Relaxed structures: K0.5Na0.5Ta0.75Nb0.25O3/AgTaO3 on SrTiO3(001)

Each layer is strained to the substrate's lattice, and an alloy is one ordered cell. In a superlattice, the layers' middles were held while the interfaces relaxed.

Bulk K0.5Na0.5Ta0.75Nb0.25O3, strained in its (001) plane, started from a⁻a⁻c⁺ tilts (K0.5Na0.5Ta0.75Nb0.25O3), relaxed in r2SCAN:
{"group": "P-1", "cell": {"a": 5.524, "b": 5.524, "c": 7.964, "alpha": 90.0, "beta": 90.0, "gamma": 90.0}, "sites": [["K", "2i", 0.004, 0.504, 0.2503], ["Na", "2i", 0.495, 0.995, 0.7495], ["Nb", "1h", 0.5, 0.5, 0.5], ["O", "2i", 0.0228, 0.9857, 0.7499], ["O", "2i", 0.229, 0.2711, 0.5], ["O", "2i", 0.2296, 0.2703, 0], ["O", "2i", 0.2751, 0.7752, 0.0189], ["O", "2i", 0.2759, 0.7761, 0.4811], ["O", "2i", 0.4857, 0.5229, 0.7503], ["Ta", "1a", 0, 0, 0], ["Ta", "1b", 0, 0, 0.5], ["Ta", "1e", 0.5, 0.5, 0]]}

Bulk AgTaO3, strained in its (001) plane, started from a⁻a⁻c⁺ tilts (AgTaO3), relaxed in r2SCAN:
{"group": "Pnma", "cell": {"a": 5.524, "b": 7.891, "c": 5.524}, "sites": [["Ag", "4c", 0.0084, 0.75, 0.5005], ["O", "4c", 0.0087, 0.25, 0.0486], ["O", "8d", 0.2128, 0.0245, 0.7125], ["Ta", "4a", 0, 0, 0]]}

A superlattice of the two layers (11 Ag, 7 K, 6 Na, 3 Nb, 72 O and 21 Ta atoms), relaxed in r2SCAN:
120
Lattice="5.524 0 0 0 5.524 0 0.0002 0.3778 47.6358" pbc="T T T"
O 4.334 3.946 0.05
O 3.932 1.176 0.113
Ag 0.001 2.826 1.938
O 0.224 0.043 1.969
Ag 2.75 0.048 1.957
O 2.544 2.757 1.972
O 4.372 1.672 3.773
O 3.924 4.428 3.751
Ta 5.522 0.091 3.944
Ta 2.76 2.848 3.943
O 1.601 1.229 4.127
O 1.166 3.993 4.108
Ag 2.776 0.104 5.914
O 5.253 0.089 5.917
O 3.031 2.863 5.917
Ag 5.512 2.87 5.913
O 1.178 1.719 7.688
O 1.584 4.481 7.688
Ta 0 0.137 7.888
Ta 2.762 2.899 7.888
O 3.94 1.316 8.088
O 4.346 4.078 8.088
O 0.28 0.171 9.86
Ag 2.748 0.171 9.86
Ag 0.014 2.933 9.86
O 2.482 2.933 9.86
O 4.346 1.788 11.632
O 3.94 4.55 11.632
Ta 0 0.205 11.832
Ta 2.762 2.967 11.832
O 1.584 1.385 12.032
O 1.178 4.147 12.032
Ag 2.776 0.24 13.804
O 5.244 0.24 13.804
O 3.042 3.002 13.804
Ag 5.51 3.002 13.804
O 1.167 1.87 15.603
O 1.597 4.634 15.578
Ta 0 0.255 15.771
Ta 2.764 3.023 15.773
O 4.368 4.197 15.948
O 3.927 1.442 15.973
O 0.232 0.289 17.743
Ag 2.749 0.298 17.748
O 2.532 3.127 17.74
Ag 0.005 3.048 17.767
O 4.321 1.91 19.617
O 3.935 4.695 19.589
Ta 0.008 0.314 19.715
Ta 2.755 3.085 19.716
O 1.554 1.553 19.778
O 1.177 4.29 19.915
K 2.762 0.339 21.727
O 5.441 0.39 21.711
O 2.902 3.109 21.708
Ag 5.514 3.091 21.744
Ta 5.521 0.355 23.705
O 1.259 1.871 23.674
Ta 2.77 3.116 23.708
O 1.499 4.616 23.675
O 4.028 1.621 23.777
O 4.279 4.374 23.781
O 0.043 0.373 25.7
K 2.761 0.357 25.704
Na 0.01 3.118 25.713
O 2.71 3.128 25.695
Ta 0.001 0.366 27.688
O 1.515 1.616 27.707
O 4.303 1.908 27.666
Nb 2.758 3.127 27.689
O 1.22 4.35 27.711
O 4.015 4.639 27.672
K 2.764 0.369 29.678
O 5.514 0.378 29.68
O 2.778 3.134 29.682
Na 5.517 3.131 29.677
Ta 0 0.377 31.671
O 4.014 1.629 31.671
O 1.224 1.914 31.67
Ta 2.762 3.139 31.671
O 4.3 4.364 31.672
O 1.51 4.649 31.671
O 0.001 0.378 33.667
K 2.762 0.377 33.668
Na 0 3.139 33.671
O 2.761 3.139 33.664
Ta 0 0.377 35.662
O 1.515 1.625 35.663
O 4.306 1.92 35.662
Nb 2.762 3.139 35.662
O 1.218 4.358 35.662
O 4.009 4.654 35.661
K 2.762 0.377 37.656
O 5.524 0.377 37.657
Na 0 3.14 37.653
O 2.763 3.14 37.66
O 1.223 1.917 39.641
O 1.512 4.653 39.64
Ta 0.002 0.379 39.653
O 4.017 1.634 39.668
Ta 2.759 3.143 39.652
O 4.298 4.367 39.666
O 0.035 0.367 41.648
K 2.763 0.386 41.649
O 2.717 3.144 41.646
Na 0.013 3.151 41.645
Ta 0.001 0.386 43.642
O 4.303 1.917 43.589
Nb 2.773 3.149 43.641
O 4.022 4.651 43.596
O 1.504 1.648 43.681
O 1.24 4.379 43.699
K 2.763 0.396 45.618
O 2.893 3.14 45.64
Na 5.504 3.2 45.606
O 5.441 5.882 45.633
O 1.17 1.964 47.433
O 1.54 4.686 47.543
Ta 0.01 0.424 47.627
Ta 2.755 3.172 47.626
